Relaxed structures: Pm-3m SmRh(100) on I4/mmm CaO2(001)

8 cells of SmRh(100) on 9 of CaO2(001), with [01-1] along [100]; the film is strained by +0.1% and +0.1% in the plane and +0.0% along its normal. The learned potential PET-MAD placed the film on the substrate, for up to three pairs of terminations. DFT then relaxed up to 6 Å on each side of the interface, with the rest of the substrate held and the rest of the film rigid, and the same atoms of each slab alone.

The interface (54 Ca, 108 O, 32 Rh and 32 Sm atoms), relaxed in r2SCAN+rVV10:
226
Lattice="9.8194 0 0 0 9.8194 0 0 0 44.8" pbc="T T F"
O 3.271 3.264 6.566
O 6.544 3.264 6.566
O 9.817 3.264 6.566
O 3.271 6.537 6.566
O 6.544 6.537 6.566
O 9.817 6.537 6.566
O 3.271 9.81 6.566
O 6.544 9.81 6.566
O 9.817 9.81 6.566
Ca 1.634 1.629 7.389
Ca 4.907 1.629 7.389
Ca 8.18 1.629 7.389
Ca 1.634 4.902 7.389
Ca 4.907 4.902 7.389
Ca 8.18 4.902 7.389
Ca 1.634 8.175 7.389
Ca 4.907 8.175 7.389
Ca 8.18 8.175 7.389
O 0 3.267 8.075
O 3.273 3.267 8.075
O 6.546 3.267 8.075
O 0 6.54 8.075
O 3.273 6.54 8.075
O 6.546 6.54 8.075
O 0 9.813 8.075
O 3.273 9.813 8.075
O 6.546 9.813 8.075
O 1.622 1.641 9.928
O 4.895 1.641 9.928
O 8.168 1.641 9.928
O 1.622 4.914 9.928
O 4.895 4.914 9.928
O 8.168 4.914 9.928
O 1.622 8.188 9.928
O 4.895 8.188 9.928
O 8.168 8.188 9.928
Ca 3.264 0.001 10.69
Ca 6.537 0.001 10.69
Ca 9.81 0.001 10.69
Ca 3.264 3.274 10.69
Ca 6.537 3.274 10.69
Ca 9.81 3.274 10.69
Ca 3.264 6.547 10.69
Ca 6.537 6.547 10.69
Ca 9.81 6.547 10.69
O 1.637 1.637 11.426
O 4.91 1.637 11.426
O 8.183 1.637 11.426
O 1.637 4.91 11.426
O 4.91 4.91 11.426
O 8.183 4.91 11.426
O 1.637 8.183 11.426
O 4.91 8.183 11.426
O 8.183 8.183 11.426
O 0 0 13.239
O 3.273 0 13.239
O 6.546 0 13.239
O 0 3.273 13.239
O 3.273 3.273 13.239
O 6.546 3.273 13.239
O 0 6.546 13.239
O 3.273 6.546 13.239
O 6.546 6.546 13.239
Ca 1.637 1.637 13.991
Ca 4.91 1.637 13.991
Ca 8.183 1.637 13.991
Ca 1.637 4.91 13.991
Ca 4.91 4.91 13.991
Ca 8.183 4.91 13.991
Ca 1.637 8.183 13.991
Ca 4.91 8.183 13.991
Ca 8.183 8.183 13.991
O 0 0 14.743
O 3.273 0 14.743
O 6.546 0 14.743
O 0 3.273 14.743
O 3.273 3.273 14.743
O 6.546 3.273 14.743
O 0 6.546 14.743
O 3.273 6.546 14.743
O 6.546 6.546 14.743
O 1.637 1.637 16.556
O 4.91 1.637 16.556
O 8.183 1.637 16.556
O 1.637 4.91 16.556
O 4.91 4.91 16.556
O 8.183 4.91 16.556
O 1.637 8.183 16.556
O 4.91 8.183 16.556
O 8.183 8.183 16.556
Ca 0 0 17.308
Ca 3.273 0 17.308
Ca 6.546 0 17.308
Ca 0 3.273 17.308
Ca 3.273 3.273 17.308
Ca 6.546 3.273 17.308
Ca 0 6.546 17.308
Ca 3.273 6.546 17.308
Ca 6.546 6.546 17.308
O 1.637 1.637 18.059
O 4.91 1.637 18.059
O 8.183 1.637 18.059
O 1.637 4.91 18.059
O 4.91 4.91 18.059
O 8.183 4.91 18.059
O 1.637 8.183 18.059
O 4.91 8.183 18.059
O 8.183 8.183 18.059
O 0 0 19.873
O 3.273 0 19.873
O 6.546 0 19.873
O 0 3.273 19.873
O 3.273 3.273 19.873
O 6.546 3.273 19.873
O 0 6.546 19.873
O 3.273 6.546 19.873
O 6.546 6.546 19.873
Ca 8.137 1.649 20.335
Ca 8.137 4.79 20.308
Ca 1.668 4.935 20.319
Ca 4.899 8.19 20.301
Ca 1.642 8.232 20.4
Ca 4.964 4.885 20.661
Ca 5.045 1.68 20.79
Ca 1.659 1.692 20.892
Ca 8.286 8.108 20.919
O 3.234 3.466 21.337
O 0.156 3.575 21.328
O 6.733 6.333 21.324
O 6.438 9.45 21.314
O 0.073 9.818 21.346
O 0.275 6.578 21.36
O 3.326 6.707 21.351
O 3.255 9.72 21.368
O 7.639 2.133 22.367
O 4.895 1.69 23.182
O 4.943 5.018 23.196
O 1.54 1.708 23.26
O 8.345 8.096 23.292
Ca 9.333 2.876 23.441
Ca 6.798 0.264 23.479
Ca 3.232 3.292 23.6
Ca 6.651 6.646 23.552
Ca 0.161 9.678 23.607
Ca 3.379 0.188 23.732
Ca 6.375 3.383 23.665
Ca 3.468 6.657 23.664
Ca 0.163 6.431 23.913
O 1.687 8.145 24.198
O 8.213 5.015 24.263
O 5.12 8.252 24.363
O 8.521 1.134 24.739
O 2.098 4.971 24.787
O 3.179 2.264 25.691
O 6.681 3.213 25.87
Sm 1.127 3.203 26.392
Sm 7.821 5.116 26.552
O 5.144 5.785 26.637
O 0.238 6.097 26.585
Sm 5.497 8.191 26.682
O 7.772 8.556 26.721
O 0.684 0.852 26.846
Sm 7.815 1.315 26.767
Sm 2.671 6.017 26.825
O 5.362 0.748 26.877
Sm 4.842 3.237 26.939
O 3.024 8.22 26.886
Sm 0.169 8.374 26.936
Sm 2.974 0.62 27.207
O 8.904 3.315 27.218
Rh 2.703 3.574 28.776
Rh 0.383 5.949 28.839
Rh 5.279 5.812 28.854
Rh 7.759 8.355 28.931
Rh 0.521 0.903 29.015
Rh 5.374 0.879 29.023
Rh 7.915 3.379 29.127
Rh 2.911 8.22 29.082
Sm 0.451 3.421 30.386
Sm 5.331 3.406 30.408
Sm 2.867 5.835 30.445
Sm 7.78 5.87 30.355
Sm 5.346 8.269 30.442
Sm 7.81 0.928 30.459
Sm 2.895 0.966 30.523
Sm 0.422 8.296 30.461
Rh 0.422 0.939 32.136
Rh 5.331 0.939 32.136
Rh 2.877 3.394 32.136
Rh 7.786 3.394 32.136
Rh 0.422 5.849 32.136
Rh 5.331 5.849 32.136
Rh 2.877 8.304 32.136
Rh 7.786 8.304 32.136
Sm 2.877 0.939 33.869
Sm 7.786 0.939 33.869
Sm 0.422 3.394 33.869
Sm 5.331 3.394 33.869
Sm 2.877 5.849 33.869
Sm 7.786 5.849 33.869
Sm 0.422 8.304 33.869
Sm 5.331 8.304 33.869
Rh 0.421 0.937 35.464
Rh 5.331 0.937 35.464
Rh 2.876 3.392 35.464
Rh 7.786 3.392 35.464
Rh 0.421 5.847 35.464
Rh 5.331 5.847 35.464
Rh 2.876 8.302 35.464
Rh 7.786 8.302 35.464
Sm 2.875 0.932 37.226
Sm 7.785 0.932 37.226
Sm 0.42 3.387 37.226
Sm 5.33 3.387 37.226
Sm 2.875 5.841 37.226
Sm 7.785 5.841 37.226
Sm 0.42 8.296 37.226
Sm 5.33 8.296 37.226
Rh 0.419 0.93 38.435
Rh 5.328 0.93 38.435
Rh 2.873 3.385 38.435
Rh 7.783 3.385 38.435
Rh 0.419 5.84 38.435
Rh 5.328 5.84 38.435
Rh 2.873 8.295 38.435
Rh 7.783 8.295 38.435

The strained slab of Pm-3m SmRh(100) alone (32 Rh and 32 Sm atoms), relaxed in r2SCAN+rVV10:
64
Lattice="9.8194 0 0 0 9.8194 0 0 0 25.6" pbc="T T F"
Sm 2.776 1.001 7.042
Sm 7.686 1.001 7.042
Sm 0.321 3.456 7.042
Sm 5.231 3.456 7.042
Sm 2.776 5.911 7.042
Sm 7.686 5.911 7.042
Sm 0.321 8.366 7.042
Sm 5.231 8.366 7.042
Rh 0.32 1.002 8.573
Rh 5.23 1.002 8.573
Rh 2.775 3.456 8.573
Rh 7.684 3.456 8.573
Rh 0.32 5.911 8.573
Rh 5.23 5.911 8.573
Rh 2.775 8.366 8.573
Rh 7.684 8.366 8.573
Sm 2.774 1.002 10.409
Sm 7.684 1.002 10.409
Sm 0.319 3.457 10.409
Sm 5.229 3.457 10.409
Sm 2.774 5.912 10.409
Sm 7.684 5.912 10.409
Sm 0.319 8.367 10.409
Sm 5.229 8.367 10.409
Rh 0.319 1.002 12.1
Rh 5.229 1.002 12.1
Rh 2.774 3.457 12.1
Rh 7.684 3.457 12.1
Rh 0.319 5.912 12.1
Rh 5.229 5.912 12.1
Rh 2.774 8.367 12.1
Rh 7.684 8.367 12.1
Sm 2.774 1.002 13.833
Sm 7.684 1.002 13.833
Sm 0.319 3.457 13.833
Sm 5.229 3.457 13.833
Sm 2.774 5.912 13.833
Sm 7.684 5.912 13.833
Sm 0.319 8.367 13.833
Sm 5.229 8.367 13.833
Rh 0.319 1 15.428
Rh 5.229 1 15.428
Rh 2.774 3.455 15.428
Rh 7.684 3.455 15.428
Rh 0.319 5.91 15.428
Rh 5.229 5.91 15.428
Rh 2.774 8.365 15.428
Rh 7.684 8.365 15.428
Sm 2.773 0.995 17.19
Sm 7.683 0.995 17.19
Sm 0.318 3.45 17.19
Sm 5.228 3.45 17.19
Sm 2.773 5.904 17.19
Sm 7.683 5.904 17.19
Sm 0.318 8.359 17.19
Sm 5.228 8.359 17.19
Rh 0.316 0.993 18.399
Rh 5.226 0.993 18.399
Rh 2.771 3.448 18.399
Rh 7.681 3.448 18.399
Rh 0.316 5.903 18.399
Rh 5.226 5.903 18.399
Rh 2.771 8.357 18.399
Rh 7.681 8.357 18.399
